Relaxed point defects in Zn2VP2O9 (I4cm)

Each is one defect in a periodic cell, named by the atoms that it adds and removes. Nearby atoms may have rearranged, and its site needn't be the most stable one. Unless it was free, the lattice is the bulk crystal's, which may come from another functional.

One O vacancy (O71P16V8Zn16, net moment 2 μB), relaxed in r2SCAN+U:
111
Lattice="-8.9104 8.9104 0 8.9104 8.9104 0 0 -26.7313 -9.0696" pbc="T T T"
Zn 1.045 -21.184 -8.973
Zn -3.363 -18.866 -8.973
Zn 3.363 -16.776 -8.973
Zn -1.045 -14.457 -8.973
O -0.975 -21.294 -8.856
O 3.473 -18.795 -8.856
O -3.473 -16.846 -8.856
O 0.975 -14.348 -8.856
O 0.917 -23.134 -8.678
O -5.313 -18.738 -8.678
O 5.313 -16.904 -8.678
O -0.917 -12.508 -8.678
V 0 -8.91 -8.649
O -7.288 -16.591 -8.268
O 7.68 -16.199 -8.268
O 1.23 -10.533 -8.268
O -1.622 -10.141 -8.268
O -5.643 -14.857 -7.987
O 5.947 -14.553 -7.987
O 2.964 -12.178 -7.987
O -3.268 -11.874 -7.987
O 1.215 -19.358 -7.926
O -1.537 -19.036 -7.926
O 1.537 -16.606 -7.926
O -1.215 -16.284 -7.926
O 3.244 -14.897 -7.921
O -2.924 -14.577 -7.921
O -5.986 -12.154 -7.921
O 5.667 -11.835 -7.921
P -1.712 -20.577 -7.704
P 2.756 -19.533 -7.704
P -2.756 -16.109 -7.704
P 6.223 -16.074 -7.748
P -7.164 -15.134 -7.748
P 1.712 -15.065 -7.704
P -1.747 -11.597 -7.748
P 2.687 -10.657 -7.748
V 0 -17.821 -7.458
V -4.455 -13.366 -7.434
V 4.455 -13.366 -7.434
O 1.222 -14.584 -6.379
O -5.673 -10.133 -6.379
O 5.673 -7.688 -6.379
O -1.222 -3.237 -6.379
O -1.333 -11.723 -6.316
O 2.812 -10.244 -6.316
O -2.812 -7.577 -6.316
O 1.333 -6.098 -6.316
O 0 0 -5.87
O -4.455 -4.455 -5.845
O 4.455 -4.455 -5.845
Zn -1.082 -12.302 -4.543
Zn 3.392 -9.993 -4.543
Zn -3.392 -7.828 -4.543
Zn 1.082 -5.519 -4.543
Zn -1.049 -3.436 -4.51
Zn 3.436 -1.049 -4.51
Zn -3.436 1.049 -4.51
Zn 1.049 3.436 -4.51
O 0.965 -3.515 -4.373
O -3.515 -0.965 -4.373
O 3.515 0.965 -4.373
O -0.965 3.515 -4.373
O 3.513 -8.033 -4.154
O -0.878 -5.398 -4.154
O -8.033 -3.513 -4.154
O 5.398 -0.878 -4.154
O -3.222 -6.018 -3.522
O 2.892 -5.688 -3.522
O -2.909 -3.251 -3.538
O 6.018 -3.222 -3.522
O -5.688 -2.892 -3.522
O 3.251 -2.909 -3.538
O -1.215 -1.547 -3.542
O 1.547 -1.215 -3.542
O -1.547 1.215 -3.542
O 1.215 1.547 -3.542
O -3.251 2.909 -3.538
O 2.909 3.251 -3.538
O -1.5 -7.717 -3.397
O 1.194 -7.411 -3.397
O 7.717 -1.5 -3.397
O -7.411 -1.194 -3.397
P 1.721 -2.745 -3.271
P -2.745 -1.721 -3.271
P 2.745 1.721 -3.271
P -1.721 2.745 -3.271
V 0 0 -3.156
P -1.716 -6.195 -3.132
V -4.455 -4.455 -3.107
V 4.455 -4.455 -3.107
P 6.195 -1.716 -3.132
P -6.195 1.716 -3.132
P 1.716 6.195 -3.132
V 0 8.91 -2.818
O 1.282 -3.178 -1.912
O -3.178 -1.282 -1.912
O 3.178 1.282 -1.912
O -1.282 3.178 -1.912
O -5.779 1.425 -1.732
O 7.485 3.132 -1.732
O 1.425 5.779 -1.732
O -3.132 7.485 -1.732
O 0 0 -1.517
O -4.455 4.455 -1.531
O 4.455 4.455 -1.531
O 0 8.91 -1.233
Zn -1.065 3.458 -0.049
Zn 5.453 7.845 -0.049
Zn -5.453 9.976 -0.049
Zn 1.065 14.363 -0.049
